Relaxed structures from a DFT study of C on O's site next to a vacancy of O in HfZrO4 (Pc); polar orthorhombic phase, Hf and Zr in alternate (001) planes, on the O site with 1 Hf and 2 Zr at a mean 2.11 Å and the O site with 2 Hf and 1 Zr at a mean 2.11 Å

They can include metastable forms, forms that only their symmetry keeps from distorting, and reference structures, such as a clean host or a free molecule. Many lattices were held, and may come from another functional. Learned potentials proposed many of the starting structures, and made any amorphous part.

A supercell with the defect (1 C, 24 Hf, 94 O and 24 Zr atoms, charge +3, net moment 1 μB), relaxed in HSE06:
143
Lattice="-5.2731 -10.1022 5.0861 -5.25 5.0511 -10.1482 5.2808 -5.0511 -10.1641" pbc="T T T"
Zr -0.14 -1.234 -17.751
O -1.315 -4.757 -16.532
O -1.388 0.173 -16.484
O -0.684 -2.185 -15.923
Hf -2.41 -6.011 -15.285
Hf 0.241 -3.861 -15.219
Hf -2.431 -1.181 -15.223
C -3.311 -7.765 -14.325
O -1.166 -5.064 -13.956
O -3.811 -0.181 -13.959
O -1.18 0.167 -13.963
O -3.805 -5.201 -13.931
O -4.445 -7.884 -13.517
O -1.888 -2.226 -13.452
O -4.551 -2.854 -13.427
O 0.73 -2.885 -13.409
Zr 2.524 -3.844 -12.674
Zr -0.129 -1.177 -12.688
Zr -2.778 1.189 -12.689
Zr -2.762 -9.107 -12.582
Zr 0.018 -6.173 -12.588
Zr -5.454 -6.122 -12.641
Zr -2.78 -3.828 -12.632
O -4.026 -10.31 -11.394
O -1.378 -9.993 -11.375
O -4.036 -5.213 -11.384
O 1.261 -5.189 -11.369
O -1.381 -4.882 -11.416
O 3.854 -4.891 -11.402
O -4.029 -0.159 -11.401
O -1.392 0.196 -11.412
O -0.81 -7.333 -11.056
O -3.367 -7.894 -10.954
O -5.977 -7.266 -10.917
O -3.344 -2.836 -10.87
O 1.957 -2.839 -10.865
O -5.976 -2.182 -10.87
O -0.71 -2.188 -10.884
O -3.375 2.261 -10.906
Hf 0.177 -8.934 -10.164
Hf -2.453 -6.229 -10.151
Hf -2.425 -11.324 -10.106
Hf -5.082 -8.933 -10.136
Hf 2.813 -6.243 -10.136
Hf -5.06 -3.838 -10.125
Hf 0.193 -3.822 -10.108
Hf -2.431 -1.152 -10.139
Hf -5.072 1.181 -10.141
O -3.811 -10.286 -8.886
O -1.181 -9.931 -8.888
O -3.81 -5.221 -8.879
O 1.451 -5.223 -8.878
O -6.444 -4.887 -8.903
O -1.178 -4.881 -8.899
O 4.065 -4.874 -8.87
O -3.823 -0.187 -8.879
O -6.461 0.163 -8.902
O -1.186 0.185 -8.886
O -4.529 -7.919 -8.377
O 0.726 -7.899 -8.407
O -1.893 -7.259 -8.414
O -7.167 -7.24 -8.365
O 3.354 -7.24 -8.371
O -1.912 -2.188 -8.363
O -1.883 -12.29 -8.34
O -4.568 -2.865 -8.332
O 0.737 -2.852 -8.346
O -7.194 -2.18 -8.338
O -4.558 2.139 -8.324
Zr 2.478 -8.902 -7.658
Zr -7.96 -3.958 -7.742
Zr -0.125 -11.294 -7.632
Zr -2.758 -8.926 -7.607
Zr -5.387 -6.265 -7.593
Zr -0.149 -6.226 -7.613
Zr -2.784 -3.858 -7.596
Zr 2.487 -3.869 -7.601
Zr -5.415 -1.166 -7.611
Zr -0.152 -1.176 -7.602
Zr -2.775 1.17 -7.604
O -4.021 -10.284 -6.337
O 1.289 -10.325 -6.349
O -1.366 -9.939 -6.332
O -4.054 -5.226 -6.328
O 1.225 -5.24 -6.333
O -9.272 -5.044 -6.339
O -6.691 -4.858 -6.335
O -1.42 -4.877 -6.34
O -4.039 -0.209 -6.303
O -1.402 0.177 -6.32
O -0.63 -12.322 -5.811
O -3.357 -7.896 -5.823
O 1.914 -7.924 -5.822
O -0.732 -7.255 -5.814
O -5.99 -7.241 -5.784
O 1.905 -2.865 -5.813
O -3.418 -2.831 -5.793
O -6.203 -2.233 -5.806
O -0.743 -2.217 -5.807
O -3.347 2.174 -5.779
Hf 0.066 -14.054 -5.079
Hf -2.426 -11.268 -5.062
Hf -5.073 -8.933 -5.079
Hf 0.186 -8.891 -5.073
Hf -2.466 -6.22 -5.07
Hf -5.122 -3.864 -5.085
Hf 0.173 -3.886 -5.077
Hf -2.442 -1.183 -5.065
Hf -7.713 -6.22 -5.047
O -3.813 -10.284 -3.817
O -1.201 -9.886 -3.806
O -9.161 -5.31 -3.773
O -3.857 -5.204 -3.817
O -6.478 -4.867 -3.778
O -1.209 -4.865 -3.821
O -3.779 -0.154 -3.777
O -1.161 0.169 -3.786
O -1.846 -12.299 -3.29
O -4.557 -7.926 -3.279
O -7.2 -7.226 -3.251
O -1.943 -7.209 -3.266
O 0.697 -2.868 -3.286
O -4.687 -2.824 -3.312
O -1.944 -2.176 -3.255
Zr -2.804 -8.895 -2.53
Zr -5.406 -6.265 -2.523
Zr -0.162 -6.215 -2.535
Zr -2.803 -3.873 -2.547
Zr -0.149 -1.205 -2.519
O -4.045 -10.285 -1.257
O -1.408 -9.92 -1.264
O -4.049 -5.22 -1.257
O -1.43 -4.839 -1.269
O -3.423 -2.796 -0.783
O -3.354 -7.916 -0.699
O -5.974 -7.277 -0.694
O -0.721 -2.174 -0.699
Hf -2.452 -11.324 -0.017
Hf -5.083 -8.946 0.022
Hf -2.455 -6.223 -0.006
O -3.814 -10.324 1.248
O -3.844 -5.224 1.253
O -4.504 -7.946 1.88
